Relaxed structures from a DFT study of a free-standing (011) film of 8 cation layers cut from monoclinic (P21/c) ZrO2; with 4 H2O taken up on each face per 38 Å² cell

They can include metastable forms, forms that only their symmetry keeps from distorting, and reference structures, such as a clean host or a free molecule. Many lattices were held, and may come from another functional. Learned potentials proposed many of the starting structures, and made any amorphous part.

A film (16 H, 40 O and 16 Zr atoms), relaxed in r2SCAN+rVV10:
72
Lattice="5.1297 0 0 0.84 7.3948 0 0 0 34.9" pbc="T T F"
H 4.582 0.242 6.98
O 4.749 0.009 7.895
H 0.453 0.543 8.204
H 3.097 3.882 8.245
H 2.41 0.755 8.388
H 0.898 5.759 8.401
O 0.913 4.842 8.75
O 1.653 1.16 8.823
H 5.065 4.6 8.823
O 3.553 4.148 9.05
H 4.776 7.37 9.527
H 5.016 2.978 9.854
O 3.566 0.096 10.414
O 0.561 2.918 10.554
Zr 2.215 4.483 10.638
Zr 1.749 1.006 10.936
O 1.66 6.466 10.864
O 2.899 2.65 11.495
O 3.925 4.983 11.639
Zr 5.158 6.537 12.199
O 0.226 1.142 12.478
Zr 4.626 3.148 12.563
O 1.091 4.601 12.628
O 2.614 0.213 12.763
O 3.474 3.698 14.119
O 5.786 6.59 14.248
Zr 1.388 0.692 14.338
O 0.684 2.731 14.456
Zr 1.761 4.693 14.677
O 2.984 6.262 15.198
O 3.076 1.258 15.378
Zr 4.264 2.817 15.947
O 5.338 4.786 16.173
Zr 4.68 6.822 16.231
O 0.282 0.906 16.335
O 2.547 3.832 16.507
O 3.498 7.34 17.806
O 4.924 2.868 17.976
Zr 1.364 4.348 18.083
O 5.837 6.385 18.149
Zr 0.94 0.962 18.367
O 2.134 2.52 18.926
O 3.057 4.91 19.125
Zr 4.282 6.475 19.637
O 4.523 1.049 19.858
Zr 3.812 3.077 19.98
O 5.388 4.563 20.069
O 1.739 0.098 20.197
O 2.599 3.54 21.556
O 4.95 6.57 21.668
Zr 0.572 0.609 21.75
O 4.984 2.61 21.862
Zr 0.893 4.614 22.108
O 2.119 6.168 22.635
O 2.273 1.123 22.869
Zr 3.476 2.74 23.389
O 4.39 4.702 23.391
Zr 3.799 6.646 23.677
O 4.597 0.79 23.781
O 1.689 3.716 23.961
H 0.172 0.685 24.452
H 1.086 3.524 24.689
O 2.448 6.99 25.237
O 4.063 2.837 25.407
H 0.916 6.286 25.46
O 5.062 6.173 25.6
H 3.995 3.732 25.759
H 2.784 7.386 26.054
H 4.849 6.878 26.258
H 3.698 1.725 26.447
O 3.439 0.929 27.025
H 3.711 1.142 27.92

A film (16 H, 40 O and 16 Zr atoms), relaxed in r2SCAN+rVV10:
72
Lattice="5.1297 0 0 0.84 7.3948 0 0 0 34.3" pbc="T T F"
H 4.583 0.237 6.981
O 4.756 0.001 7.894
H 0.461 0.535 8.2
H 3.103 3.845 8.244
H 2.418 0.743 8.383
H 0.902 5.749 8.397
O 0.919 4.831 8.743
O 1.663 1.153 8.816
H 5.073 4.586 8.816
O 3.559 4.121 9.046
H 4.786 7.366 9.522
H 5.02 2.971 9.85
O 3.575 0.091 10.409
O 0.568 2.908 10.548
Zr 2.223 4.473 10.633
Zr 1.756 0.996 10.929
O 1.668 6.457 10.855
O 2.903 2.64 11.498
O 3.936 4.973 11.626
Zr 5.167 6.527 12.192
O 0.233 1.134 12.471
Zr 4.634 3.14 12.556
O 1.1 4.596 12.621
O 2.618 0.195 12.755
O 3.488 3.705 14.113
O 5.795 6.584 14.242
Zr 1.398 0.689 14.331
O 0.695 2.728 14.445
Zr 1.77 4.689 14.671
O 2.986 6.26 15.207
O 3.094 1.255 15.356
Zr 4.275 2.817 15.94
O 5.346 4.785 16.167
Zr 4.693 6.825 16.222
O 0.295 0.914 16.327
O 2.548 3.814 16.499
O 3.521 7.367 17.8
O 4.933 2.872 17.972
Zr 1.375 4.355 18.077
O 5.852 6.395 18.132
Zr 0.953 0.969 18.36
O 2.134 2.53 18.943
O 3.082 4.92 19.092
Zr 4.298 6.491 19.628
O 4.533 1.058 19.854
Zr 3.83 3.098 19.969
O 5.403 4.596 20.057
O 1.739 0.081 20.186
O 2.61 3.592 21.543
Zr 0.593 0.646 21.743
O 4.967 6.585 21.678
O 4.995 2.653 21.828
Zr 0.901 4.654 22.107
O 2.131 6.209 22.673
O 2.324 1.147 22.801
Zr 3.471 2.79 23.369
O 4.399 4.725 23.444
Zr 3.844 6.709 23.666
O 4.659 0.879 23.751
O 1.653 3.696 23.89
H 0.207 0.816 24.449
H 1.282 3.816 24.777
O 2.507 7.059 25.254
O 3.565 2.632 25.482
H 0.994 6.595 25.483
O 5.148 6.35 25.556
H 2.808 3.041 25.916
H 5.165 5.432 25.902
H 4.766 3.251 26.099
H 2.964 7.334 26.056
O 0.47 3.785 26.405
H 0.641 3.552 27.319

A film (16 H, 40 O and 16 Zr atoms), relaxed in r2SCAN+rVV10:
72
Lattice="5.1297 0 0 0.84 7.3948 0 0 0 35.5" pbc="T T F"
H 1.457 2.662 6.994
O 1.761 2.863 7.881
H 1.504 2.067 8.461
H 1.207 4.305 8.649
H 3.273 3.807 8.847
H 1.211 0.056 9.145
O 0.999 5.016 9.302
H 5.146 4.909 9.443
O 1.144 0.951 9.498
O 3.61 4.197 9.666
H 4.134 0.271 10.221
H 5.044 3.108 10.449
O 3.525 0.069 10.941
O 0.619 3 11.12
Zr 2.256 4.538 11.227
Zr 1.739 1.049 11.513
O 1.665 6.481 11.516
O 2.944 2.666 12.028
O 3.934 5.016 12.272
Zr 5.161 6.569 12.798
O 0.232 1.178 13.04
Zr 4.643 3.177 13.15
O 1.104 4.611 13.235
O 2.619 0.253 13.349
O 3.472 3.679 14.704
O 5.797 6.618 14.835
Zr 1.403 0.708 14.926
O 0.691 2.735 15.048
Zr 1.774 4.705 15.266
O 3.003 6.268 15.769
O 3.075 1.264 15.991
Zr 4.274 2.82 16.536
O 5.35 4.793 16.755
Zr 4.688 6.828 16.826
O 0.288 0.909 16.93
O 2.565 3.851 17.099
O 3.499 7.326 18.398
O 4.935 2.873 18.566
Zr 1.375 4.349 18.671
O 5.843 6.383 18.742
Zr 0.949 0.962 18.96
O 2.148 2.518 19.505
O 3.06 4.908 19.728
Zr 4.289 6.472 20.231
O 4.532 1.047 20.448
Zr 3.82 3.074 20.571
O 5.396 4.558 20.661
O 1.751 0.103 20.793
O 2.605 3.528 22.148
Zr 0.58 0.604 22.347
O 4.959 6.566 22.261
O 4.991 2.603 22.456
Zr 0.902 4.607 22.699
O 2.129 6.16 23.224
O 2.279 1.116 23.469
Zr 3.484 2.733 23.982
O 4.398 4.695 23.981
Zr 3.807 6.638 24.27
O 4.603 0.781 24.376
O 1.698 3.712 24.555
H 0.179 0.675 25.047
H 1.088 3.509 25.275
O 2.454 6.979 25.831
O 4.082 2.831 25.997
H 0.919 6.268 26.054
O 5.066 6.16 26.194
H 4.016 3.726 26.349
H 2.791 7.372 26.648
H 4.857 6.87 26.849
H 3.718 1.716 27.035
O 3.458 0.92 27.614
H 3.742 1.129 28.506
